Relaxed point defects in AsTaO4 (Pna21)

Each is one defect in a periodic cell, named by the atoms that it adds and removes. Nearby atoms may have rearranged, and its site needn't be the most stable one. Unless it was free, the lattice is the bulk crystal's, which may come from another functional.

Zn in place of one As atom (As15O64Ta16Zn, charge -1), loosely relaxed in r2SCAN:
96
Lattice="-10.9376 0 0 -5.4688 9.8256 0 0 0 -11.8532" pbc="T T T"
O -3.587 0.739 -10.797
O -3.585 5.702 -10.762
O -9.098 0.777 -10.705
O -6.376 1.465 -10.726
O -11.771 1.582 -10.697
O -9.038 5.699 -10.718
O -6.31 6.549 -10.745
O -11.79 6.558 -10.718
O -4.672 3.487 -9.457
O -10.137 3.504 -9.37
O -12.875 3.777 -9.389
O -7.399 3.793 -9.402
O -7.431 8.683 -9.39
O -15.608 8.434 -9.32
O -10.147 8.402 -9.346
O -12.881 8.703 -9.307
Ta -6.119 2.281 -9.098
Ta -3.391 0.05 -9.008
Ta -3.39 4.919 -8.995
Ta -6.109 7.274 -8.954
Ta -8.824 0.064 -8.94
Ta -11.572 2.344 -8.95
Ta -8.819 4.934 -8.948
Ta -11.59 7.248 -8.914
O -10.44 0.994 -8.156
O -4.966 0.99 -8.228
O -7.715 1.439 -8.175
O -2.242 1.38 -8.218
O -10.437 5.889 -8.197
O -4.984 5.884 -8.24
O -13.184 6.27 -8.219
O -7.699 6.3 -8.186
O -11.705 3.291 -6.952
O -6.231 3.307 -6.956
O -8.966 4.003 -6.965
O -3.515 4.018 -6.981
O -11.691 8.187 -6.89
O -6.236 8.215 -6.949
O -14.419 9.001 -6.909
O -8.974 8.955 -6.928
As -7.766 2.865 -6.044
As -2.346 2.895 -6.013
As -10.529 4.46 -6.029
As -5.078 4.468 -6.036
As -7.791 7.802 -6.004
As -16.007 9.427 -6.034
As -10.532 9.421 -6.017
As -13.274 7.821 -5.938
O -10.1 3.268 -4.794
O -4.62 3.266 -4.816
O -7.386 4.139 -4.829
O -12.814 4.162 -4.849
O -4.611 8.205 -4.818
O -7.336 9.023 -4.803
O -10.101 8.292 -4.71
O -12.804 9.02 -4.734
O -3.489 1.143 -3.562
O -9.03 1.082 -3.48
O -3.539 6.034 -3.536
O -6.281 6.313 -3.474
O -6.232 1.344 -3.366
O -0.794 1.419 -3.446
O -9.017 6.077 -3.381
O -11.758 6.418 -3.424
Ta -13.036 4.916 -3.083
Ta -7.578 4.873 -3.063
Ta -4.842 7.464 -3.054
Ta -4.8 2.546 -2.997
Ta -10.307 2.573 -2.989
Ta -10.302 7.523 -2.952
Ta -13.096 9.816 -2.954
Ta -7.565 9.814 -3.044
O -8.691 3.509 -2.305
O -3.213 3.575 -2.333
O -5.969 3.921 -2.323
O -11.419 3.98 -2.327
O -14.155 8.344 -2.289
O -5.949 8.837 -2.324
O -8.698 8.486 -2.239
O -11.411 8.854 -2
O -7.685 0.795 -1.079
O -4.528 1.658 -1.132
O -1.931 0.89 -1.046
O -10.225 1.695 -0.999
O -12.905 5.811 -1.036
O -7.43 5.769 -1.024
O -10.161 6.53 -0.985
O -4.704 6.509 -1.05
Zn -5.839 0.391 -0.43
As -0.363 0.454 -0.13
As -8.524 1.966 -0.057
As -3.128 2.027 -0.096
As -5.86 5.331 -0.109
As -11.353 5.355 -0.093
As -8.579 6.924 -0.052
As -14.088 6.951 -0.102

Zn in place of one As atom (As15O64Ta16Zn, charge +1), loosely relaxed in r2SCAN:
96
Lattice="-10.9376 0 0 -5.4688 9.8256 0 0 0 -11.8532" pbc="T T T"
O -6.995 2.055 -11.852
As -8.597 2.703 -11.205
O -3.618 0.599 -10.913
O -6.267 1.33 -10.764
O -3.567 5.677 -10.754
O -0.866 1.503 -10.714
O -9.02 5.66 -10.702
O -11.804 6.491 -10.731
O -6.265 6.468 -10.744
O -9.005 1.083 -10.553
O -7.658 3.423 -9.779
O -10.214 3.475 -9.446
O -4.823 3.576 -9.393
O -12.942 3.704 -9.383
O -10.173 8.37 -9.441
O -15.615 8.456 -9.434
O -7.457 8.54 -9.393
O -12.93 8.689 -9.401
Ta -8.832 9.768 -9.099
Ta -11.626 2.277 -8.993
Ta -3.381 4.918 -8.988
Ta -6.033 7.231 -8.991
Ta -11.673 7.304 -9.001
Ta -8.869 0.097 -8.932
Ta -6.121 2.307 -8.895
Ta -8.953 4.957 -8.888
O -4.986 0.939 -8.384
O -2.289 1.295 -8.285
O -7.561 6.046 -8.278
O -10.407 5.928 -8.238
O -4.884 5.951 -8.176
O -13.141 6.235 -8.207
O -10.466 0.966 -8.149
O -7.681 1.342 -8.087
O -6.304 3.316 -7.051
O -11.749 3.209 -6.955
O -9.013 3.926 -7.014
O -3.538 3.987 -6.989
O -6.25 8.171 -6.974
O -14.453 8.93 -6.959
O -9.014 8.898 -6.988
O -11.724 8.156 -6.948
As -5.1 4.454 -6.055
As -10.544 9.373 -6.053
As -7.873 2.868 -5.981
As -2.379 2.856 -6.003
As -10.588 4.332 -5.962
As -13.307 7.758 -6.032
As -7.799 7.784 -6.023
As -16.03 9.392 -6.039
O -4.712 3.218 -4.855
O -12.807 4.15 -4.873
O -7.406 4.195 -4.886
O -10.01 3.146 -4.824
O -4.593 8.222 -4.805
O -12.814 9.007 -4.824
O -7.36 9.008 -4.841
O -10.138 8.321 -4.698
O -3.498 1.181 -3.616
O -11.725 1.419 -3.546
O -3.526 6.078 -3.533
O -6.297 6.379 -3.492
O -8.931 1.069 -3.363
O -9.015 6.131 -3.403
O -11.795 6.497 -3.394
O -6.265 1.344 -3.168
Ta -2.091 0.032 -3.097
Ta -13.019 4.935 -3.105
Ta -7.554 4.884 -3.084
Ta -13.02 9.694 -3.081
Ta -4.79 2.555 -2.987
Ta -4.845 7.476 -3.039
Ta -10.284 2.495 -2.875
Ta -10.255 7.5 -2.941
O -8.693 3.569 -2.355
O -3.216 3.607 -2.362
O -11.396 4 -2.404
O -5.949 3.993 -2.384
O -5.971 8.862 -2.338
O -14.162 8.426 -2.218
O -8.765 8.584 -2.239
O -11.497 8.892 -1.879
O -1.946 0.869 -1.096
O -10.371 1.676 -1.098
O -4.475 1.705 -1.143
O -12.904 5.782 -1.052
O -4.688 6.514 -1.055
O -7.417 5.746 -1.03
O -10.145 6.537 -0.979
Zn -5.443 0.176 -0.407
As -0.326 0.434 -0.237
As -5.823 5.289 -0.16
As -3.058 1.992 -0.116
As -11.348 5.323 -0.149
As -14.068 6.933 -0.104
As -8.547 6.884 -0.029

Zn in place of one As atom (As15O64Ta16Zn, charge +3), loosely relaxed in r2SCAN:
96
Lattice="-10.9376 0 0 -5.4688 9.8256 0 0 0 -11.8532" pbc="T T T"
O -3.727 0.516 -10.959
O -6.48 1.483 -10.988
As -8.971 2.408 -10.98
O -8.993 5.609 -10.778
O -3.537 5.654 -10.759
O -6.23 6.422 -10.723
O -11.781 6.514 -10.742
O -9.094 0.768 -10.496
O -0.972 1.296 -10.547
O -10.132 3.226 -9.88
O -7.756 3.37 -9.88
O -4.797 3.537 -9.522
O -12.846 3.687 -9.428
O -7.407 8.562 -9.417
O -12.821 8.662 -9.358
O -10.092 8.198 -9.314
O -15.522 8.268 -9.327
Ta -6.156 2.321 -9.073
Ta -3.316 4.81 -9.064
Ta -8.923 9.678 -9.142
Ta -8.93 4.895 -8.972
Ta -11.692 7.175 -8.965
Ta -6.091 7.244 -9.016
Ta -11.732 2.149 -8.761
Ta -14.268 9.759 -8.76
O -5.039 0.929 -8.566
O -10.516 5.651 -8.365
O -2.335 1.218 -8.267
O -7.643 6.04 -8.33
O -10.434 0.878 -8.159
O -7.656 1.335 -8.152
O -13.215 6.202 -8.227
O -5.008 5.779 -8.101
O -6.33 3.431 -7.271
O -11.535 3.132 -7.081
O -8.986 3.85 -7.125
O -3.65 4.043 -7.046
O -9.022 8.944 -6.973
O -11.713 8.064 -6.872
O -6.258 8.13 -6.935
O -14.433 8.902 -6.88
As -5.205 4.832 -6.532
As -7.764 2.906 -6.108
As -10.642 4.243 -6.081
As -10.58 9.39 -6.071
As -7.827 7.845 -5.956
As -16.072 9.392 -5.99
As -13.284 7.752 -5.888
As -2.983 2.83 -5.66
O -7.439 4.242 -4.989
O -4.534 3.253 -4.862
O -10.03 3.108 -4.826
O -12.894 4.061 -4.831
O -12.836 9.069 -4.769
O -7.309 9.091 -4.816
O -15.515 8.31 -4.731
O -10.12 8.438 -4.675
O -3.277 1.368 -3.653
O -3.493 6.116 -3.552
O -6.228 6.391 -3.622
O -8.932 6.27 -3.461
O -11.753 6.527 -3.413
O -6.134 1.313 -3.253
O -11.511 1.361 -3.219
Ta -7.481 4.963 -3.21
Ta -13.025 4.957 -3.107
Ta -2.024 0.056 -3.025
O -8.831 1.189 -2.968
Ta -4.745 2.58 -2.975
Ta -10.164 2.683 -2.955
Ta -10.228 7.531 -2.957
Ta -4.817 7.488 -2.996
Ta -12.974 9.721 -2.985
O -5.928 4.01 -2.478
O -8.662 3.762 -2.353
O -11.368 4.051 -2.374
O -3.21 3.692 -2.271
O -6.057 8.737 -2.267
O -14.16 8.425 -2.201
O -8.83 8.754 -2.205
O -11.542 8.917 -1.822
O -4.433 1.708 -1.166
O -12.879 5.847 -1.062
O -7.353 5.832 -1.096
O -4.665 6.494 -1.053
O -1.849 0.995 -1.019
O -10.114 6.564 -1.02
O -10.1 2.206 -0.532
Zn -5.418 0.192 -0.408
As -11.332 5.342 -0.193
As -5.826 5.281 -0.208
As -11.198 0.606 -0.116
As -3.076 1.995 -0.061
O -7.413 2.082 -0.111
As -14.054 6.945 -0.102
As -8.527 6.88 -0.072

Zn in place of one As atom (As15O64Ta16Zn, charge +2, atomic moments summing to 0.8 μB), loosely relaxed in r2SCAN:
96
Lattice="-10.9376 0 0 -5.4688 9.8256 0 0 0 -11.8532" pbc="T T T"
O -6.99 1.782 -11.812
O -3.625 0.558 -10.955
As -8.826 2.82 -10.958
O -6.221 1.261 -10.855
O -3.555 5.678 -10.779
O -0.854 1.496 -10.714
O -9.005 5.666 -10.665
O -11.81 6.505 -10.749
O -6.265 6.472 -10.732
O -9.024 1.098 -10.519
O -7.61 3.444 -9.713
O -10.088 3.395 -9.603
O -4.744 3.517 -9.49
O -12.915 8.71 -9.453
O -12.837 3.776 -9.385
O -10.158 8.33 -9.436
O -15.598 8.448 -9.422
O -7.442 8.554 -9.396
Ta -8.873 9.729 -9.127
Ta -11.672 2.242 -8.984
Ta -3.389 4.89 -9.024
Ta -6.021 7.247 -8.985
Ta -11.722 7.299 -9.013
Ta -8.856 0.094 -8.912
Ta -8.931 4.99 -8.831
Ta -6.087 2.383 -8.736
O -4.946 0.955 -8.375
O -2.269 1.295 -8.332
O -10.469 5.872 -8.256
O -4.906 5.903 -8.222
O -7.589 6.098 -8.229
O -13.182 6.266 -8.232
O -10.434 1.013 -8.142
O -7.628 1.305 -8.122
O -6.147 3.328 -7.067
O -11.771 3.212 -6.961
O -9.129 3.975 -6.997
O -3.507 4.032 -6.997
O -11.719 8.151 -6.968
O -6.232 8.164 -6.971
O -14.445 8.933 -6.952
O -8.996 8.906 -7.003
As -5.119 4.463 -6.084
As -10.532 9.378 -6.075
As -2.453 2.865 -5.991
As -10.745 4.412 -6.021
As -13.294 7.758 -6.036
As -7.796 7.78 -6.026
As -16.028 9.387 -6.029
As -8.305 2.87 -5.724
O -9.969 3.179 -4.887
O -4.633 3.246 -4.863
O -12.764 4.13 -4.873
O -7.482 4.164 -4.846
O -4.586 8.227 -4.796
O -12.788 9.004 -4.829
O -7.349 9.002 -4.84
O -10.111 8.308 -4.732
O -3.48 1.197 -3.64
O -11.705 1.423 -3.557
O -8.913 1.13 -3.467
O -3.501 6.099 -3.512
O -6.275 6.367 -3.501
O -8.975 6.158 -3.381
O -11.761 6.462 -3.446
O -6.247 1.348 -3.157
Ta -2.09 0.033 -3.105
Ta -13.013 4.94 -3.094
Ta -13.022 9.719 -3.106
Ta -4.771 2.565 -3.01
Ta -7.543 4.885 -3.042
Ta -10.25 7.494 -2.979
Ta -4.847 7.48 -3.034
Ta -10.293 2.457 -2.792
O -8.711 3.57 -2.36
O -3.2 3.606 -2.357
O -11.384 3.984 -2.409
O -5.934 3.988 -2.38
O -5.989 8.858 -2.326
O -14.183 8.492 -2.228
O -8.804 8.639 -2.226
O -11.503 8.845 -1.943
O -4.461 1.716 -1.157
O -1.934 0.883 -1.099
O -10.353 1.613 -1.078
O -12.885 5.796 -1.076
O -4.684 6.532 -1.051
O -7.409 5.74 -1.015
O -10.134 6.536 -0.975
Zn -5.237 0.039 -0.541
As -0.351 0.383 -0.226
As -11.338 5.334 -0.158
As -3.055 1.998 -0.121
As -5.803 5.3 -0.14
As -14.053 6.945 -0.114
As -8.542 6.875 -0.016
